Relaxed surfaces of CaNiO3 (P6322)

Miller indices refer to the conventional cell with roughly a = 5.4 Å, c = 4.8 Å. A slab's termination, or an adsorbate's site, needn't be the most stable one. Unless it was free, the lattice is the bulk crystal's, which may come from another functional.

A (10-10) slab (8 Ca, 8 Ni and 24 O atoms), relaxed in r2SCAN+U:
40
Lattice="4.8467 5.3904 0 -4.8467 5.3904 0 0 0 22.8003" pbc="T T F"
Ca -1.213 5.39 6.491
Ca 3.633 5.391 6.492
O -0.037 3.412 6.572
O -2.414 7.351 6.583
O 2.433 7.352 6.582
O -0.037 8.803 6.572
O -0.001 1.277 7.822
Ni -1.226 2.696 7.805
Ni 1.198 2.696 7.769
O -2.449 4.115 7.802
O 2.398 4.114 7.801
O 0.001 6.667 7.82
Ni -1.226 8.086 7.804
Ni 1.198 8.086 7.769
O -0.004 3.435 9.022
O -2.447 7.365 9.033
O 2.399 7.366 9.032
O -0.003 8.824 9.022
Ca -3.638 5.391 9.421
Ca 1.209 5.391 9.422
Ca -1.214 2.697 10.881
Ca -1.215 8.087 10.881
O -0.008 0.735 11.276
O -2.411 4.666 11.271
O 2.436 4.666 11.271
O -0.008 6.125 11.275
O -0.011 3.973 12.485
Ni -3.632 5.392 12.496
Ni -1.209 5.392 12.532
Ni 1.214 5.392 12.496
Ni 3.638 5.392 12.531
O -2.408 6.811 12.494
O 2.438 6.81 12.493
O -0.01 9.364 12.485
O 0.025 0.724 13.725
O -2.444 4.662 13.722
O 2.402 4.663 13.722
O 0.026 6.113 13.725
Ca 1.21 2.696 13.81
Ca 1.209 8.087 13.809

A (10-10) slab with H2O added as an adsorbate (8 Ca, 2 H, 8 Ni and 25 O atoms), relaxed in r2SCAN+U with the first 14 atoms held:
43
Lattice="4.8467 5.3904 0 -4.8467 5.3904 0 0 0 22.8003" pbc="T T F"
Ca -1.213 5.39 6.491
Ca 3.633 5.391 6.492
O -0.037 3.412 6.572
O -2.414 7.351 6.583
O 2.433 7.352 6.582
O -0.037 8.803 6.572
O -0.001 1.277 7.822
Ni -1.226 2.696 7.805
Ni 1.198 2.696 7.769
O -2.449 4.115 7.802
O 2.398 4.114 7.801
O 0.001 6.667 7.82
Ni -1.226 8.086 7.804
Ni 1.198 8.086 7.769
O -0.004 3.434 9.023
O -2.447 7.366 9.033
O 2.4 7.367 9.034
O -0.004 8.823 9.022
Ca -3.637 5.391 9.412
Ca 1.209 5.392 9.417
Ca -1.212 2.697 10.884
Ca -1.216 8.087 10.888
O -0.004 0.722 11.27
O -2.406 4.683 11.262
O 2.438 4.671 11.263
O -0.004 6.127 11.272
O -0.004 3.973 12.488
Ni -3.629 5.391 12.488
Ni -1.205 5.405 12.522
Ni 1.218 5.392 12.494
Ni 3.64 5.378 12.522
O -2.417 6.821 12.507
O 2.442 6.812 12.505
O 0.003 9.351 12.491
O 0.021 0.709 13.719
O -2.432 4.668 13.712
O 2.409 4.66 13.713
O 0.027 6.109 13.722
Ca 1.209 2.72 13.907
Ca 1.205 8.065 13.901
H -1.057 1.915 14.497
H -1.371 3.478 14.501
O -1.199 2.698 15.075

A (10-10) slab with NH3 added as an adsorbate (8 Ca, 3 H, 1 N, 8 Ni and 24 O atoms), relaxed in r2SCAN+U with the first 14 atoms held:
44
Lattice="4.8467 5.3904 0 -4.8467 5.3904 0 0 0 22.8003" pbc="T T F"
Ca -1.213 5.39 6.491
Ca 3.633 5.391 6.492
O -0.037 3.412 6.572
O -2.414 7.351 6.583
O 2.433 7.352 6.582
O -0.037 8.803 6.572
O -0.001 1.277 7.822
Ni -1.226 2.696 7.805
Ni 1.198 2.696 7.769
O -2.449 4.115 7.802
O 2.398 4.114 7.801
O 0.001 6.667 7.82
Ni -1.226 8.086 7.804
Ni 1.198 8.086 7.769
O -0.002 3.437 9.02
O -2.448 7.363 9.031
O 2.401 7.368 9.034
O -0.005 8.821 9.024
Ca -3.633 5.385 9.422
Ca 1.206 5.397 9.419
Ca -1.192 2.693 10.879
Ca -1.232 8.08 10.884
O 0.02 0.741 11.28
O -2.383 4.674 11.273
O 2.444 4.678 11.254
O 0.004 6.137 11.292
O 0.012 3.972 12.474
Ni -3.615 5.387 12.5
Ni -1.193 5.387 12.538
Ni 1.236 5.382 12.494
Ni 3.656 5.382 12.52
O -2.394 6.801 12.527
O 2.462 6.804 12.496
O 0.004 9.355 12.451
O 0.034 0.682 13.73
O -2.424 4.644 13.728
O 2.429 4.646 13.702
O 0.048 6.099 13.749
Ca 1.217 8.09 13.769
Ca 1.172 2.683 13.888
H 0.068 4.842 15.084
N 0.161 4.048 15.745
H -0.764 3.897 16.131
H 0.746 4.372 16.507

A (10-10) slab with NH3 added as an adsorbate (8 Ca, 3 H, 1 N, 8 Ni and 24 O atoms), relaxed in r2SCAN+U with the first 14 atoms held:
44
Lattice="4.8467 5.3904 0 -4.8467 5.3904 0 0 0 22.8003" pbc="T T F"
Ca -1.213 5.39 6.491
Ca 3.633 5.391 6.492
O -0.037 3.412 6.572
O -2.414 7.351 6.583
O 2.433 7.352 6.582
O -0.037 8.803 6.572
O -0.001 1.277 7.822
Ni -1.226 2.696 7.805
Ni 1.198 2.696 7.769
O -2.449 4.115 7.802
O 2.398 4.114 7.801
O 0.001 6.667 7.82
Ni -1.226 8.086 7.804
Ni 1.198 8.086 7.769
O -0.002 3.434 9.01
O -2.451 7.381 9.042
O 2.4 7.386 9.047
O -0.008 8.819 9.01
Ca -3.621 5.373 9.441
Ca 1.22 5.388 9.443
Ca -1.148 2.71 10.877
O -1.784 5.076 10.938
Ca -1.196 8.097 10.872
O 3.02 5.071 10.953
O 0.587 1.097 11.514
O 0.587 6.503 11.514
O 0.597 9.41 11.798
O 0.6 4.027 11.885
Ni -3.009 5.311 12.344
Ni -0.599 5.346 12.392
Ni 1.836 5.329 12.376
Ni 4.246 5.319 12.381
O -1.829 6.664 12.822
O 3.037 6.673 12.834
O -1.838 4.155 13.178
O 3.005 4.158 13.187
Ca 1.246 7.954 13.419
Ca 1.227 2.473 13.509
O -4.206 5.509 13.745
O 0.625 5.662 13.769
H 0.425 4.45 15.121
N 0.419 3.534 15.603
H -0.538 3.352 15.879
H 0.967 3.618 16.449

A (10-10) slab (8 Ca, 8 Ni and 24 O atoms), relaxed in r2SCAN+U with the first 14 atoms held:
40
Lattice="4.8467 5.3904 0 -4.8467 5.3904 0 0 0 22.8003" pbc="T T F"
Ca -1.213 5.39 6.491
Ca 3.633 5.391 6.492
O -0.037 3.412 6.572
O -2.414 7.351 6.583
O 2.433 7.352 6.582
O -0.037 8.803 6.572
O -0.001 1.277 7.822
Ni -1.226 2.696 7.805
Ni 1.198 2.696 7.769
O -2.449 4.115 7.802
O 2.398 4.114 7.801
O 0.001 6.667 7.82
Ni -1.226 8.086 7.804
Ni 1.198 8.086 7.769
O -0.005 3.432 9.009
O -2.449 7.385 9.045
O 2.398 7.385 9.045
O -0.005 8.821 9.009
Ca -3.62 5.38 9.447
Ca 1.226 5.379 9.447
Ca -1.169 2.707 10.874
O -1.783 5.089 10.934
O 3.062 5.088 10.933
Ca -1.17 8.097 10.875
O 0.607 1.113 11.535
O 0.607 6.503 11.534
O 0.62 4.02 11.818
O 0.62 9.41 11.82
Ni -2.989 5.31 12.357
Ni -0.579 5.322 12.385
Ni 1.857 5.311 12.356
Ni 4.268 5.323 12.386
O -1.803 6.652 12.847
O 3.045 6.654 12.846
O -1.821 4.124 13.149
O 3.025 4.125 13.15
Ca 1.253 2.52 13.444
Ca 1.254 7.911 13.446
O -4.188 5.538 13.757
O 0.658 5.54 13.756
